Relaxed surfaces of PrSiRu (P4/nmm)

Miller indices refer to the conventional cell with roughly a = 4.2 Å, c = 7.0 Å. A slab's termination, or an adsorbate's site, needn't be the most stable one. Unless it was free, the lattice is the bulk crystal's, which may come from another functional.

A (001) slab (4 Pr, 4 Ru and 4 Si atoms), relaxed in r2SCAN:
12
Lattice="4.2212 0 0 0 4.2212 0 0 0 27.1513" pbc="T T F"
Pr 3.166 3.166 7.859
Si 1.055 1.055 8.888
Ru 3.166 1.055 10.06
Ru 1.055 3.166 10.06
Si 3.166 3.166 11.24
Pr 1.055 1.055 12.343
Pr 3.166 3.166 14.809
Si 1.055 1.055 15.911
Ru 3.166 1.055 17.092
Ru 1.055 3.166 17.092
Si 3.166 3.166 18.263
Pr 1.055 1.055 19.293

A (110) slab (20 Pr, 20 Ru and 20 Si atoms), relaxed in r2SCAN:
60
Lattice="5.9697 0 0 0 14.1674 0 0 0 30.4843" pbc="T T F"
Ru 1.492 0 8.016
Ru 4.477 0 8.016
Pr 0 2.133 9.129
Pr 2.985 12.034 9.129
Pr 2.985 4.976 9.23
Pr 0 9.191 9.23
Si 2.985 1.21 9.367
Si 0 5.727 9.424
Si 2.985 8.44 9.424
Si 0 12.957 9.367
Ru 1.492 7.084 10.67
Ru 4.477 7.084 10.67
Ru 1.492 0 10.837
Ru 4.477 0 10.837
Si 2.985 5.865 12.212
Si 0 8.302 12.212
Si 0 1.184 12.316
Pr 2.985 2.254 12.312
Pr 0 4.75 12.306
Pr 2.985 9.417 12.306
Pr 0 11.913 12.312
Si 2.985 12.983 12.316
Ru 1.492 7.084 13.657
Ru 4.477 7.084 13.657
Ru 1.492 0 13.815
Ru 4.477 0 13.815
Pr 2.985 4.833 15.2
Si 0 5.918 15.174
Si 2.985 8.249 15.174
Pr 0 9.334 15.2
Si 2.985 1.165 15.31
Pr 0 2.25 15.284
Pr 2.985 11.917 15.284
Si 0 13.002 15.31
Ru 1.492 7.084 16.67
Ru 4.477 7.084 16.67
Ru 1.492 0 16.828
Ru 4.477 0 16.828
Pr 2.985 2.334 18.178
Pr 0 4.83 18.172
Si 2.985 5.899 18.168
Si 0 8.268 18.168
Pr 2.985 9.338 18.172
Pr 0 11.834 18.178
Si 0 1.219 18.273
Si 2.985 12.949 18.273
Ru 1.492 7.084 19.648
Ru 4.477 7.084 19.648
Ru 1.492 0 19.815
Ru 4.477 0 19.815
Si 2.985 1.357 21.06
Si 0 5.874 21.117
Si 2.985 8.294 21.117
Si 0 12.811 21.06
Pr 0 2.107 21.254
Pr 2.985 12.06 21.254
Pr 2.985 4.951 21.355
Pr 0 9.217 21.355
Ru 1.492 7.084 22.469
Ru 4.477 7.084 22.469

A (100) slab (8 Pr, 8 Ru and 8 Si atoms), relaxed in r2SCAN:
24
Lattice="4.2212 0 0 0 7.0837 0 0 0 30.3343" pbc="T T F"
Pr 1.055 1.917 7.554
Si 1.055 5.973 7.787
Ru 3.166 0.002 7.895
Pr 3.166 4.835 9.838
Ru 1.055 0.085 9.923
Si 3.166 1.256 9.917
Ru 3.166 0.03 11.998
Pr 1.055 2.3 12.027
Si 1.055 5.926 11.989
Ru 1.055 0.009 14.11
Si 3.166 1.183 14.12
Pr 3.166 4.845 14.09
Pr 1.055 2.239 16.244
Si 1.055 5.9 16.214
Ru 3.166 7.075 16.225
Si 3.166 1.157 18.345
Pr 3.166 4.783 18.308
Ru 1.055 7.053 18.336
Si 1.055 5.827 20.417
Ru 3.166 6.998 20.411
Pr 1.055 2.248 20.496
Ru 1.055 7.081 22.44
Si 3.166 1.111 22.547
Pr 3.166 5.167 22.78

A (113) slab (12 Pr, 12 Ru and 12 Si atoms), relaxed in r2SCAN:
36
Lattice="5.9697 0 0 2.9849 11.4177 0 0 0 26.5026" pbc="T T F"
Pr 5.97 2.411 7.853
Si 2.985 2.621 8.753
Si 2.985 6.452 8.838
Ru 1.573 4.539 8.89
Ru 4.397 4.539 8.89
Pr 5.97 6.951 9.141
Pr 5.97 11.027 9.699
Ru 1.494 2.077 10.544
Ru 4.476 2.077 10.544
Si 5.97 0.207 10.563
Si 5.97 4.012 10.636
Pr 2.985 8.571 11.343
Pr 2.985 4.629 11.425
Si 5.97 9.225 12.295
Si 2.985 1.593 12.419
Ru 4.481 11.12 12.36
Ru 7.458 11.12 12.36
Pr 5.97 2.26 13.247
Pr 5.97 6.242 13.256
Si 2.985 6.91 14.083
Ru 4.473 8.8 14.143
Ru 7.466 8.8 14.143
Si 2.985 10.695 14.207
Pr 2.985 3.874 15.077
Pr 5.97 11.35 15.16
Si 5.97 4.491 15.866
Si 5.97 8.295 15.94
Ru 4.476 6.425 15.958
Ru 7.464 6.425 15.959
Pr 2.985 8.893 16.803
Pr 5.97 1.552 17.362
Ru 1.573 3.964 17.612
Ru 4.397 3.964 17.612
Si 2.985 2.051 17.665
Si 2.985 5.882 17.75
Pr 5.97 6.091 18.65

A (112) slab (10 Pr, 10 Ru and 10 Si atoms), relaxed in r2SCAN:
30
Lattice="5.9697 0 0 0 9.2637 0 0 0 25.4548" pbc="T T F"
Pr 2.985 5.341 7.827
Si 0 0.243 8.023
Pr 2.985 0.835 8.222
Ru 1.416 7.636 8.454
Ru 4.554 7.636 8.454
Si 0 5.737 8.702
Pr 0 2.825 10.026
Si 2.985 7.4 10.263
Ru 1.499 5.476 10.522
Ru 4.471 5.476 10.522
Si 2.985 3.592 10.817
Pr 0 8.171 10.903
Pr 2.985 0.825 12.323
Si 0 5.335 12.424
Ru 1.498 3.493 12.727
Ru 4.471 3.493 12.727
Si 0 1.652 13.031
Pr 2.985 6.161 13.132
Si 2.985 3.395 14.637
Pr 0 8.08 14.552
Ru 1.499 1.511 14.933
Ru 4.471 1.511 14.933
Si 2.985 8.85 15.192
Pr 0 4.162 15.428
Si 0 1.249 16.753
Ru 1.416 8.614 17.001
Ru 4.554 8.614 17.001
Pr 2.985 6.151 17.233
Si 0 6.743 17.432
Pr 2.985 1.646 17.628

A (102) slab (10 Pr, 10 Ru and 10 Si atoms), relaxed in r2SCAN:
30
Lattice="4.2212 0 0 0 11.0206 0 0 0 29.5735" pbc="T T F"
Si 3.166 1.542 7.988
Pr 1.055 10.33 8.524
Ru 1.055 2.154 8.953
Pr 3.166 3.797 9.827
Ru 3.166 0.686 10.309
Si 3.166 9.317 10.672
Pr 1.055 7.046 11.11
Si 1.055 1.38 11.182
Ru 1.055 10.022 11.58
Ru 3.166 8.393 12.9
Si 3.166 6.026 13.22
Pr 3.166 0.422 13.292
Pr 1.055 3.716 13.494
Si 1.055 9.085 13.831
Ru 1.055 6.72 14.168
Ru 3.166 5.025 15.405
Si 3.166 2.66 15.742
Pr 3.166 8.03 16.08
Pr 1.055 0.303 16.282
Si 1.055 5.719 16.353
Ru 1.055 3.352 16.673
Ru 3.166 1.723 17.993
Si 3.166 10.365 18.391
Pr 3.166 4.699 18.464
Si 1.055 2.429 18.901
Ru 1.055 0.039 19.265
Pr 1.055 7.948 19.746
Ru 3.166 9.591 20.62
Pr 3.166 1.416 21.049
Si 1.055 10.204 21.585

A (201) slab (12 Pr, 12 Ru and 12 Si atoms), relaxed in r2SCAN:
36
Lattice="4.2212 0 0 0 14.7829 0 0 0 26.9608" pbc="T T F"
Pr 1.055 5.399 7.643
Si 3.166 13.316 8.148
Pr 3.166 1.406 8.727
Ru 3.166 6.9 8.717
Ru 1.055 14.285 8.679
Si 1.055 8.01 9.016
Pr 1.055 11.406 9.609
Si 3.166 4.925 10.108
Ru 1.055 6.02 10.523
Ru 3.166 13.579 10.564
Si 1.055 14.627 11.002
Pr 3.166 8.196 11.265
Pr 1.055 3.152 11.686
Si 3.166 11.666 12.046
Ru 3.166 5.329 12.487
Ru 1.055 12.739 12.497
Si 1.055 6.433 12.9
Pr 3.166 0.062 13.282
Pr 1.055 9.899 13.679
Si 3.166 3.528 14.061
Ru 1.055 4.633 14.474
Ru 3.166 12.006 14.463
Si 1.055 13.078 14.915
Pr 3.166 6.81 15.275
Pr 1.055 1.766 15.696
Si 3.166 10.117 15.959
Ru 3.166 3.941 16.438
Ru 1.055 11.165 16.397
Si 1.055 5.036 16.852
Pr 3.166 13.338 17.352
Si 3.166 1.951 17.945
Ru 1.055 3.062 18.244
Pr 1.055 8.555 18.233
Ru 3.166 10.459 18.282
Si 1.055 11.429 18.813
Pr 3.166 4.562 19.318

A (101) slab (8 Pr, 8 Ru and 8 Si atoms), relaxed in r2SCAN:
24
Lattice="4.2212 0 0 0 8.2461 0 0 0 29.457" pbc="T T F"
Si 3.166 3.974 7.974
Ru 1.055 4.822 8.748
Pr 1.055 1.974 9.083
Pr 3.166 6.642 9.117
Ru 3.166 3.754 10.445
Si 1.055 4.664 11.105
Si 3.166 1.527 11.437
Ru 1.055 2.474 12.12
Pr 1.055 7.663 12.495
Pr 3.166 4.335 13.359
Ru 3.166 1.271 13.846
Si 1.055 2.223 14.527
Si 3.166 7.389 14.93
Ru 1.055 0.095 15.611
Pr 1.055 5.277 16.098
Pr 3.166 1.949 16.962
Ru 3.166 7.138 17.337
Si 1.055 8.085 18.02
Si 3.166 4.948 18.352
Ru 1.055 5.858 19.012
Pr 1.055 2.97 20.341
Pr 3.166 7.638 20.374
Ru 3.166 4.79 20.709
Si 1.055 5.638 21.483

A (302) slab (16 Pr, 16 Ru and 16 Si atoms), relaxed in r2SCAN with the first 18 atoms held:
48
Lattice="4.2212 0 0 0 22.8667 0 0 0 26.2368" pbc="T T F"
Ru 3.166 19.36 11.484
Si 3.166 2.762 11.703
Pr 3.166 14.092 11.662
Si 1.055 20.454 11.918
Pr 1.055 9.124 11.959
Ru 1.055 3.856 12.138
Ru 3.166 11.218 12.791
Pr 3.166 5.95 12.97
Si 3.166 17.487 13.011
Si 1.055 12.312 13.226
Pr 1.055 0.982 13.267
Ru 1.055 18.581 13.445
Ru 3.166 3.077 14.099
Si 3.166 9.345 14.318
Pr 3.166 20.675 14.277
Si 1.055 4.171 14.534
Pr 1.055 15.707 14.575
Ru 1.055 10.439 14.753
Si 3.166 4.763 7.777
Pr 1.055 11.493 7.899
Ru 1.055 5.641 8.401
Pr 3.166 7.54 8.853
Ru 3.166 12.906 9.059
Si 3.166 19.223 9.059
Pr 1.055 2.844 9.237
Si 1.055 14.007 9.411
Ru 1.055 20.156 9.596
Pr 3.166 22.062 10.085
Ru 3.166 4.753 10.236
Si 3.166 10.895 10.381
Pr 1.055 17.293 10.499
Si 1.055 5.842 10.745
Ru 1.055 11.951 10.838
Ru 3.166 17.848 15.398
Si 3.166 1.09 15.492
Pr 3.166 12.506 15.738
Si 1.055 18.904 15.856
Ru 1.055 2.179 16.001
Pr 1.055 7.737 16.152
Ru 3.166 9.643 16.641
Si 3.166 15.792 16.826
Pr 3.166 4.088 17
Si 1.055 10.576 17.177
Ru 1.055 16.893 17.178
Pr 1.055 22.259 17.384
Ru 3.166 1.291 17.836
Pr 3.166 18.306 18.338
Si 1.055 2.17 18.46
